Relaxed surfaces of ZrGeO4 (I41/a)

Miller indices refer to the conventional cell with roughly a = 4.9 Å, c = 10.6 Å. A slab's termination, or an adsorbate's site, needn't be the most stable one. Unless it was free, the lattice is the bulk crystal's, which may come from another functional.

A (001) slab with NH3 added as an adsorbate (Ge8H3NO32Zr8), relaxed in r2SCAN with the first 24 atoms held:
52
Lattice="4.8725 4.8725 0 -4.8725 4.8725 0 0 0 24.6738" pbc="T T F"
O 1.044 2.454 6.227
O -1.044 4.854 6.227
O 3.828 4.854 6.227
O 1.044 7.327 6.227
Ge 0 1.218 6.957
Ge 0 6.091 6.957
Zr -2.436 3.654 7.179
Zr 2.436 3.654 7.179
O -1.242 2.108 7.896
O -3.631 5.201 7.896
O 1.242 5.201 7.896
O -1.242 6.98 7.896
O 1.326 2.809 8.939
O -1.326 4.5 8.939
O 3.546 4.5 8.939
O 1.326 7.682 8.939
Ge 0 3.654 9.751
Zr -2.436 6.091 9.758
Zr 2.436 6.091 9.758
Ge 0 8.527 9.751
O -0.842 2.346 10.602
O -4.031 4.963 10.602
O 0.842 4.963 10.602
O -0.842 7.218 10.602
O 1.595 2.347 11.583
O -1.591 4.959 11.561
O 3.278 4.959 11.564
O 1.596 7.218 11.571
Zr -0.006 1.223 12.42
Ge -2.426 3.652 12.414
Ge 2.43 3.662 12.431
Zr 0.001 6.084 12.409
O -3.744 4.501 13.238
O 1.109 4.51 13.246
O -1.12 7.671 13.242
O -1.122 2.809 13.258
O 3.724 5.187 14.207
O 1.172 2.129 14.313
O -1.204 5.211 14.256
O 1.185 6.959 14.273
Zr 0.015 8.514 14.967
Zr -0.046 3.694 15.072
Ge 2.465 6.048 15.151
Ge -2.447 6.105 15.183
O 1.525 4.799 15.927
O -1.407 2.355 15.961
O -3.462 4.845 15.954
O -1.358 7.29 15.967
N -0.769 4.554 17.194
H -0.635 5.558 17.282
H -1.743 4.316 17.358
H -0.196 4.101 17.896

A (001) slab with NH3 added as an adsorbate (Ge8H3NO32Zr8), relaxed in r2SCAN with the first 24 atoms held:
52
Lattice="4.8725 4.8725 0 -4.8725 4.8725 0 0 0 24.6738" pbc="T T F"
O 1.044 2.454 6.227
O -1.044 4.854 6.227
O 3.828 4.854 6.227
O 1.044 7.327 6.227
Ge 0 1.218 6.957
Ge 0 6.091 6.957
Zr -2.436 3.654 7.179
Zr 2.436 3.654 7.179
O -1.242 2.108 7.896
O -3.631 5.201 7.896
O 1.242 5.201 7.896
O -1.242 6.98 7.896
O 1.326 2.809 8.939
O -1.326 4.5 8.939
O 3.546 4.5 8.939
O 1.326 7.682 8.939
Ge 0 3.654 9.751
Zr -2.436 6.091 9.758
Zr 2.436 6.091 9.758
Ge 0 8.527 9.751
O -0.842 2.346 10.602
O -4.031 4.963 10.602
O 0.842 4.963 10.602
O -0.842 7.218 10.602
O 1.59 2.346 11.582
O -1.591 4.962 11.572
O 3.277 4.966 11.563
O 1.598 7.218 11.579
Zr 0.002 1.214 12.418
Ge -2.434 3.658 12.426
Ge 2.437 3.658 12.416
Zr -0.008 6.096 12.422
O -1.098 2.819 13.24
O -3.76 4.511 13.224
O 1.113 4.494 13.243
O -1.104 7.691 13.211
O 3.647 5.23 14.242
O -1.192 5.208 14.302
O 1.188 6.987 14.269
O 1.244 2.093 14.377
Zr 0.038 3.63 14.971
Zr -0.033 8.547 14.96
Ge 2.427 6.109 15.204
Ge -2.368 6.029 15.387
O -1.418 7.457 15.95
O -1.41 2.465 15.971
O -3.625 4.865 15.966
O 1.379 4.895 15.981
N -1.367 5.15 17.243
H -0.363 5.304 17.318
H -1.606 4.168 17.365
H -1.82 5.686 17.973

A (001) slab with NH3 added as an adsorbate (Ge8H3NO32Zr8), relaxed in HSE06+D4 with the first 24 atoms held:
52
Lattice="4.8725 4.8725 0 -4.8725 4.8725 0 0 0 24.6738" pbc="T T F"
O 1.044 2.454 6.227
O -1.044 4.854 6.227
O 3.828 4.854 6.227
O 1.044 7.327 6.227
Ge 0 1.218 6.957
Ge 0 6.091 6.957
Zr -2.436 3.654 7.179
Zr 2.436 3.654 7.179
O -1.242 2.108 7.896
O -3.631 5.201 7.896
O 1.242 5.201 7.896
O -1.242 6.98 7.896
O 1.326 2.809 8.939
O -1.326 4.5 8.939
O 3.546 4.5 8.939
O 1.326 7.682 8.939
Ge 0 3.654 9.751
Zr -2.436 6.091 9.758
Zr 2.436 6.091 9.758
Ge 0 8.527 9.751
O -0.842 2.346 10.602
O -4.031 4.963 10.602
O 0.842 4.963 10.602
O -0.842 7.218 10.602
O -1.593 4.962 11.53
O 3.275 4.963 11.534
O 1.597 7.213 11.541
O 1.597 2.343 11.552
Zr -0.005 1.223 12.385
Ge -2.426 3.651 12.373
Ge 2.43 3.662 12.389
Zr 0 6.083 12.375
O -1.121 2.811 13.21
O -3.745 4.497 13.191
O 1.108 4.509 13.198
O -1.119 7.675 13.195
O 3.731 5.188 14.148
O 1.168 2.129 14.248
O -1.198 5.214 14.189
O 1.18 6.959 14.214
Zr 0.018 8.515 14.896
Zr -0.044 3.696 14.995
Ge 2.467 6.049 15.08
Ge -2.445 6.107 15.107
O 1.526 4.798 15.844
O -1.403 2.358 15.876
O -3.46 4.846 15.871
O -1.355 7.288 15.887
N -0.756 4.551 17.1
H -0.651 5.559 17.174
H -1.719 4.286 17.279
H -0.157 4.126 17.796
